Relaxed structures from a DFT study of gaseous N2H4; name: hydrazine

They can include metastable forms and fragments. An ion may have rearranged or come apart. Learned potentials proposed many of the starting structures.

The cation of the molecule with SMILES NN (4 H and 2 N atoms, charge +1, doublet), relaxed in ωB97X-D3(BJ):
6
pbc="F F F"
N 0.61 0.119 0.198
N -0.61 -0.119 -0.198
H 0.924 1.078 0.294
H 1.228 -0.656 0.405
H -1.228 0.656 -0.405
H -0.924 -1.078 -0.294
